Relaxed structures: P63mc CdSe(10-10) on P-4m2 HgCdTe2(100) [zincblende (110)]

5 cells of CdSe(10-10) on 5 of HgCdTe2(100), with [1-21-3] along [011]; the film is strained by +2.3% and −3.2% in the plane and +0.5% along its normal. The learned potential PET-MAD placed the film on the substrate, for up to three pairs of terminations. DFT then relaxed up to 6 Å on each side of the interface, with the rest of the substrate held and the rest of the film rigid, and the same atoms of each slab alone.

The strained slab of P63mc CdSe(10-10) alone (60 Cd and 60 Se atoms), relaxed in r2SCAN+rVV10:
120
Lattice="4.6089 6.5552 0 -13.8267 13.1103 0 0 0 33.6" pbc="T T F"
Se 0.463 5.709 6.566
Se -1.386 9.639 6.571
Se -9.68 10.953 6.57
Se -3.228 13.575 6.572
Se -11.521 14.885 6.57
Cd -3.794 3.972 7.421
Cd 2.659 6.594 7.424
Cd -5.634 7.908 7.417
Cd -7.479 11.841 7.418
Cd -9.323 15.773 7.421
Cd 0.841 3.482 7.919
Cd -1.002 7.414 7.921
Cd -2.846 11.349 7.923
Cd -11.142 12.66 7.923
Cd -4.69 15.283 7.923
Se -1.704 2.548 8.067
Se -3.549 6.482 8.064
Se -5.392 10.417 8.065
Se -7.235 14.348 8.066
Se -9.08 18.282 8.068
Se 1.533 3.852 10.491
Se -0.31 7.786 10.492
Se -8.606 9.098 10.493
Se -2.153 11.72 10.493
Se -10.449 13.031 10.493
Cd -4.298 6.121 10.586
Cd 2.154 8.744 10.586
Cd -6.141 10.054 10.585
Cd -7.985 13.988 10.586
Cd -9.83 17.92 10.588
Se -2.574 4.527 11.78
Cd -0.107 5.488 11.779
Se 3.879 7.149 11.78
Se -4.417 8.46 11.78
Cd -1.95 9.421 11.779
Cd -10.246 10.732 11.779
Se -6.261 12.393 11.78
Cd -3.794 13.354 11.779
Cd -12.09 14.665 11.779
Se -8.104 16.326 11.78
Cd -3.333 4.178 14.29
Se 0.653 5.837 14.287
Cd 3.119 6.8 14.29
Cd -5.177 8.111 14.29
Se -1.19 9.77 14.287
Se -9.486 11.081 14.287
Cd -7.021 12.044 14.29
Se -3.034 13.703 14.287
Se -11.33 15.014 14.287
Cd -8.864 15.977 14.29
Se -1.652 2.561 15.548
Cd 0.815 3.521 15.547
Se -3.495 6.494 15.548
Cd -1.028 7.454 15.547
Se -5.339 10.427 15.548
Cd -2.872 11.387 15.547
Cd -11.168 12.698 15.547
Se -7.182 14.36 15.548
Cd -4.715 15.32 15.547
Se -9.026 18.293 15.548
Se 1.575 3.87 18.055
Cd -4.255 6.144 18.057
Se -0.269 7.803 18.055
Cd 2.197 8.767 18.057
Se -8.565 9.114 18.055
Cd -6.099 10.078 18.057
Se -2.112 11.737 18.055
Se -10.408 13.048 18.055
Cd -7.942 14.011 18.057
Cd -9.786 17.944 18.057
Se -2.574 4.527 19.315
Cd -0.107 5.488 19.314
Se 3.879 7.149 19.315
Se -4.417 8.46 19.315
Cd -1.95 9.421 19.314
Cd -10.246 10.732 19.314
Se -6.261 12.393 19.315
Cd -3.794 13.354 19.314
Cd -12.09 14.665 19.314
Se -8.104 16.326 19.315
Cd -3.333 4.178 21.825
Se 0.653 5.837 21.822
Cd 3.119 6.8 21.825
Cd -5.177 8.111 21.825
Se -1.19 9.77 21.822
Se -9.486 11.081 21.822
Cd -7.021 12.044 21.825
Se -3.034 13.703 21.822
Se -11.33 15.014 21.822
Cd -8.864 15.977 21.825
Cd 0.774 3.498 23.018
Cd -1.07 7.431 23.018
Cd -2.913 11.364 23.018
Cd -11.209 12.676 23.018
Cd -4.757 15.298 23.018
Se -1.693 2.543 23.111
Se -3.537 6.477 23.111
Se -5.38 10.41 23.111
Se -7.224 14.343 23.111
Se -9.067 18.276 23.111
Se 1.522 3.859 25.54
Se -0.321 7.792 25.54
Se -8.617 9.103 25.54
Se -2.165 11.725 25.54
Se -10.461 13.036 25.54
Cd -4.227 6.104 25.68
Cd 2.225 8.726 25.68
Cd -6.071 10.037 25.68
Cd -7.915 13.97 25.68
Cd -9.758 17.903 25.68
Cd -0.565 5.283 26.185
Cd -2.408 9.216 26.185
Cd -10.704 10.527 26.185
Cd -4.252 13.15 26.185
Cd -12.548 14.461 26.185
Se -2.765 4.396 27.034
Se 3.687 7.018 27.034
Se -4.609 8.329 27.034
Se -6.452 12.262 27.034
Se -8.296 16.195 27.034

The interface (85 Cd, 25 Hg, 60 Se and 50 Te atoms), relaxed in r2SCAN+rVV10:
220
Lattice="4.6089 6.5552 0 -13.8267 13.1103 0 0 0 57.6" pbc="T T F"
Te 0.003 1.51 6.799
Te -4.606 8.066 6.799
Te 0.003 8.066 6.799
Te -9.214 14.621 6.799
Te -4.606 14.621 6.799
Cd -2.301 2.846 7.62
Cd -6.91 9.401 7.62
Cd -2.302 9.401 7.62
Cd -11.519 15.956 7.62
Cd -6.91 15.956 7.62
Hg 0.003 0.12 9.223
Hg -4.606 6.675 9.223
Hg 0.003 6.675 9.223
Hg -9.215 13.23 9.223
Hg -4.606 13.23 9.223
Te -2.304 4.975 9.391
Te 2.305 4.975 9.391
Te -11.521 11.53 9.391
Te -6.912 11.53 9.391
Te -2.304 11.53 9.391
Te 0 1.646 11.645
Cd -2.304 3.278 11.645
Cd 2.304 3.278 11.645
Te -4.609 8.201 11.645
Te 0 8.201 11.645
Cd -6.913 9.833 11.645
Cd -2.304 9.833 11.645
Te -9.218 14.756 11.645
Te -4.609 14.756 11.645
Cd -6.913 16.388 11.645
Hg 0 0 13.949
Te -2.304 4.909 13.949
Te 2.304 4.909 13.949
Hg -4.609 6.555 13.949
Hg 0 6.555 13.949
Te -11.522 11.464 13.949
Te -6.913 11.464 13.949
Te -2.304 11.464 13.949
Hg -9.218 13.11 13.949
Hg -4.609 13.11 13.949
Te 0 1.646 16.254
Cd -2.304 3.278 16.254
Cd 2.304 3.278 16.254
Te -4.609 8.201 16.254
Te 0 8.201 16.254
Cd -6.913 9.833 16.254
Cd -2.304 9.833 16.254
Te -9.218 14.756 16.254
Te -4.609 14.756 16.254
Cd -6.913 16.388 16.254
Hg 0 0 18.558
Te -2.304 4.909 18.558
Te 2.304 4.909 18.558
Hg -4.609 6.555 18.558
Hg 0 6.555 18.558
Te -11.522 11.464 18.558
Te -6.913 11.464 18.558
Te -2.304 11.464 18.558
Hg -9.218 13.11 18.558
Hg -4.609 13.11 18.558
Te 0 1.646 20.863
Cd -2.304 3.278 20.863
Cd 2.304 3.278 20.863
Te -4.609 8.201 20.863
Te 0 8.201 20.863
Cd -6.913 9.833 20.863
Cd -2.304 9.833 20.863
Te -9.218 14.756 20.863
Te -4.609 14.756 20.863
Cd -6.913 16.388 20.863
Hg 0 0 23.167
Te -2.304 4.909 23.167
Te 2.304 4.909 23.167
Hg -4.609 6.555 23.167
Hg 0 6.555 23.167
Te -11.522 11.464 23.167
Te -6.913 11.464 23.167
Te -2.304 11.464 23.167
Hg -9.218 13.11 23.167
Hg -4.609 13.11 23.167
Te -4.634 8.549 25.233
Te -9.164 14.951 25.335
Cd -7.239 9.754 25.444
Cd -6.614 16.275 25.372
Te 0.03 1.683 25.476
Cd -2.306 3.271 25.485
Te 0.001 8.166 25.479
Cd -2.176 9.941 25.544
Cd 2.281 3.373 25.57
Te -4.622 14.373 25.665
Hg -4.277 6.445 26.856
Hg -9.343 12.819 26.976
Hg -0.144 6.036 27.302
Hg -8.97 19.299 27.363
Te -11.382 11.183 27.743
Te -2.474 4.717 27.877
Te 2.363 4.972 27.912
Te -7.268 11.138 27.929
Te -1.959 11.535 27.855
Hg -4.657 11.914 27.927
Se -2.439 7.614 30.283
Se -6.084 15.403 30.305
Se -0.642 3.56 30.489
Se -12.779 12.894 30.511
Cd -8.327 9.894 30.558
Cd 1.734 4.472 30.76
Se -4.48 11.515 30.769
Cd -2.034 12.297 30.863
Cd -0.212 8.51 31.131
Cd -10.457 13.691 31.172
Cd -7.576 17.102 31.63
Cd -2.066 5.393 31.688
Se -6.54 8.25 31.663
Se -4.606 4.429 31.838
Se 1.731 6.923 31.801
Cd -4.01 9.11 31.751
Se -8.403 12.243 31.811
Se -10.126 16.183 31.786
Cd -0.425 1.42 31.935
Cd -5.951 13.377 31.909
Cd -7.228 7.995 34.229
Se -7.018 17.478 34.233
Se -1.476 5.692 34.27
Cd 0.987 6.631 34.333
Se -3.302 9.612 34.271
Cd -0.841 10.588 34.33
Cd -9.161 11.868 34.333
Cd -10.917 15.862 34.293
Se 0.444 1.788 34.374
Se -5.09 13.596 34.371
Cd -1.279 3.382 35.543
Se 2.707 5.044 35.544
Se -5.589 6.355 35.544
Cd -3.123 7.315 35.543
Se 0.863 8.977 35.544
Se -7.433 10.288 35.544
Cd -4.966 11.248 35.543
Se -9.277 14.221 35.544
Cd -6.81 15.182 35.543
Cd -8.653 19.115 35.543
Se -0.519 3.732 38.051
Cd 1.947 4.695 38.054
Se -2.363 7.665 38.051
Cd 0.103 8.628 38.054
Cd -8.193 9.939 38.054
Se -4.206 11.598 38.051
Cd -1.741 12.561 38.054
Se -12.502 12.909 38.051
Cd -10.037 13.872 38.054
Se -6.05 15.531 38.051
Cd -0.357 1.416 39.31
Cd -2.201 5.349 39.31
Se 1.785 7.01 39.312
Se -6.511 8.322 39.312
Cd -4.044 9.282 39.31
Se -0.059 10.943 39.312
Se -8.355 12.255 39.312
Cd -5.888 13.215 39.31
Se -10.198 16.188 39.312
Cd -7.731 17.148 39.31
Se 0.403 1.765 41.818
Se -1.441 5.698 41.818
Cd 1.025 6.661 41.821
Cd -7.271 7.972 41.821
Se -3.285 9.631 41.818
Cd -0.819 10.594 41.821
Cd -9.115 11.905 41.821
Se -5.128 13.564 41.818
Cd -10.958 15.838 41.821
Se -6.972 17.497 41.818
Cd -1.279 3.382 43.078
Se 2.707 5.044 43.079
Se -5.589 6.355 43.079
Cd -3.123 7.315 43.078
Se 0.863 8.977 43.079
Se -7.433 10.288 43.079
Cd -4.966 11.248 43.078
Se -9.277 14.221 43.079
Cd -6.81 15.182 43.078
Cd -8.653 19.115 43.078
Se -0.519 3.732 45.586
Cd 1.947 4.695 45.589
Se -2.363 7.665 45.586
Cd 0.103 8.628 45.589
Cd -8.193 9.939 45.589
Se -4.206 11.598 45.586
Cd -1.741 12.561 45.589
Se -12.502 12.909 45.586
Cd -10.037 13.872 45.589
Se -6.05 15.531 45.586
Cd -0.399 1.393 46.782
Cd -2.242 5.326 46.782
Cd -4.086 9.259 46.782
Cd -5.929 13.192 46.782
Cd -7.773 17.125 46.782
Se 1.743 6.993 46.875
Se -6.553 8.304 46.875
Se -0.1 10.926 46.875
Se -8.396 12.237 46.875
Se -10.24 16.17 46.875
Se 0.35 1.754 49.304
Se -1.494 5.687 49.304
Se -3.337 9.62 49.304
Se -5.181 13.553 49.304
Se -7.024 17.486 49.304
Cd 1.053 6.621 49.444
Cd -7.243 7.932 49.444
Cd -0.791 10.554 49.444
Cd -9.087 11.865 49.444
Cd -10.931 15.798 49.444
Cd -1.737 3.178 49.949
Cd -3.581 7.111 49.949
Cd -5.424 11.044 49.949
Cd -7.268 14.977 49.949
Cd -9.111 18.91 49.949
Se 2.515 4.912 50.798
Se -5.781 6.223 50.798
Se 0.671 8.845 50.798
Se -7.625 10.156 50.798
Se -9.468 14.089 50.798
